Relaxed surfaces of ScHfB4 (Immm)

Miller indices refer to the conventional cell with roughly a = 3.1 Å, b = 5.4 Å, c = 6.9 Å. A slab's termination, or an adsorbate's site, needn't be the most stable one. Unless it was free, the lattice is the bulk crystal's, which may come from another functional.

A (011) slab (16 B, 4 Hf and 4 Sc atoms), relaxed in PBEsol with the first 12 atoms held:
24
Lattice="3.1249 0 0 1.5624 4.3916 0 0 0 30.6334" pbc="T T F"
B 1.562 2.909 11.764
Hf 1.562 0.437 12.121
B 3.125 2.356 12.478
B 3.125 1.244 13.899
Sc 1.562 3.159 14.253
B 1.562 0.683 14.606
B 3.125 3.962 16.027
Hf 3.125 1.49 16.384
B 1.562 3.409 16.742
B 1.562 2.297 18.162
Sc 3.125 4.212 18.516
B 3.125 1.736 18.87
B 3.125 1.958 7.674
Hf 1.562 3.779 7.869
B 1.562 1.35 8.168
B 1.562 0.173 9.621
Sc 3.125 2.103 10.041
B 1.562 4.007 10.318
B 3.125 0.628 20.314
Hf 1.562 2.547 20.616
B 1.562 0.083 21.021
B 3.125 3.297 22.428
Sc 3.125 0.872 22.855
B 1.562 2.723 22.945

A (112) slab (20 B, 5 Hf and 5 Sc atoms), relaxed in PBEsol:
30
Lattice="4.6613 0 0 -2.098 5.8896 0 0 0 24.2388" pbc="T T F"
B 0.743 0.268 7.689
B -0.335 3.192 7.673
Sc 2.091 4.064 7.774
Hf 3.156 1.12 7.865
B 0.771 1.928 8.201
B -0.285 4.874 8.196
B 1.877 2.33 9.62
B 0.829 5.266 9.612
Sc 0.588 0.201 10.032
Hf -0.461 3.16 10.026
B 2.923 1.037 10.321
B 1.872 3.982 10.325
B 3.965 1.406 11.766
B 2.906 4.353 11.767
Sc 1.626 2.235 12.119
Hf 0.577 5.18 12.119
B 0.347 0.117 12.472
B -0.712 3.064 12.473
B 1.381 0.487 13.914
B 0.33 3.433 13.918
Hf 3.714 1.31 14.213
Sc 2.665 4.269 14.206
B 1.376 2.139 14.619
B 0.326 5.093 14.627
B 2.482 2.541 16.038
B 1.44 5.486 16.042
Hf 0.097 3.35 16.374
Sc 1.162 0.406 16.465
B 2.51 4.202 16.549
B 3.588 1.277 16.566

A (134) slab (36 B, 9 Hf and 9 Sc atoms), relaxed in PBEsol:
54
Lattice="4.6613 0 0 -0.0032 10.8263 0 0 0 24.2796" pbc="T T F"
Sc 4.157 10.8 7.471
Hf 4.152 5.427 7.566
B 1.876 0.788 7.68
B 1.824 4.612 7.681
B 1.805 6.252 7.673
B 1.826 9.98 7.663
B 2.903 1.802 8.635
Sc 0.606 2.706 8.596
B 2.911 3.608 8.617
B 2.933 7.226 8.605
Hf 0.605 8.118 8.647
B 2.921 9.011 8.631
B 3.965 0.904 9.798
B 3.966 4.509 9.811
B 3.963 6.3 9.824
B 3.958 9.928 9.808
Sc 1.631 5.409 9.9
Hf 1.623 10.825 9.893
B 0.351 1.813 10.96
Hf 2.68 2.706 10.958
B 0.355 3.598 10.964
B 0.359 7.221 10.961
Sc 2.684 8.115 10.967
B 0.352 9.011 10.96
B 1.391 0.909 12.14
B 1.389 4.5 12.139
Hf 3.723 5.41 12.14
B 1.396 6.32 12.14
B 1.394 9.911 12.14
Sc 3.721 10.823 12.14
B 2.432 1.81 13.319
Sc 0.101 2.705 13.313
B 2.426 3.6 13.318
B 2.43 7.222 13.315
Hf 0.104 8.114 13.321
B 2.433 9.007 13.32
Sc 1.154 5.411 14.38
Hf 1.159 10.822 14.387
B 3.488 0.892 14.472
B 3.483 4.52 14.455
B 3.48 6.311 14.469
B 3.481 9.917 14.481
B 4.525 1.81 15.648
Hf 2.18 2.703 15.632
B 4.543 9.019 15.644
B 4.513 3.594 15.674
B 4.535 7.213 15.662
Sc 2.179 8.114 15.683
B 0.958 0.84 16.617
B 0.98 4.568 16.606
B 0.96 6.208 16.598
B 0.908 10.032 16.6
Hf 3.294 5.393 16.714
Sc 3.289 0.02 16.809

A (101) slab (40 B, 10 Hf and 10 Sc atoms), relaxed in PBEsol:
60
Lattice="4.6613 0 0 -1.6297 8.8159 0 0 0 29.2382" pbc="T T F"
Sc 2.999 8.787 7.533
B 2.275 0.555 8.281
B 2.916 6.463 8.299
B 1.241 1.889 8.371
B -0.854 5.143 8.441
Hf 3.572 2.569 8.911
Hf 0.518 7.002 8.916
B 3.388 0.2 9.642
B 1.228 3.082 9.615
B 0.205 4.567 9.603
B 2.816 7.574 9.651
Sc 1.042 0.725 10.412
Sc 2.527 5.15 10.361
B 0.235 5.715 11.049
B 3.377 1.315 11.062
B 2.326 2.772 11.051
B -0.799 7.181 11.067
Hf -0.008 3.329 11.755
Hf 1.524 7.729 11.778
B 4.433 0.95 12.491
B 2.332 3.884 12.482
B 1.282 5.347 12.482
B -0.805 8.29 12.49
Sc 2.096 1.498 13.197
Sc -1.05 5.9 13.193
B -0.238 2.051 13.909
B 3.374 3.517 13.908
B 1.276 6.454 13.909
B 0.231 7.925 13.911
Hf 1.046 4.073 14.619
Hf 2.562 8.481 14.619
B 1.861 0.22 15.327
B 0.815 1.691 15.329
B 3.379 4.628 15.33
B 2.329 6.094 15.329
Sc 3.141 2.245 16.045
Sc -0.004 6.647 16.041
B 2.32 7.195 16.747
B 1.267 8.671 16.748
B 0.81 2.798 16.756
B -0.24 4.261 16.756
Hf 0.568 0.416 17.461
Hf 2.1 4.816 17.483
B 2.891 0.964 18.172
B 1.857 2.43 18.189
B -0.235 5.373 18.187
B 3.376 6.83 18.177
Sc 1.05 7.42 18.826
Sc -0.435 2.995 18.877
B 3.937 0.571 19.587
B 1.886 3.578 19.635
B 0.864 5.063 19.623
B -1.296 7.945 19.596
Hf 1.574 1.143 20.322
Hf 3.181 5.576 20.327
B 2.945 3.002 20.798
B 3.837 1.682 20.939
B 0.851 6.256 20.868
B -0.183 7.59 20.958
Sc 2.125 8.174 21.705
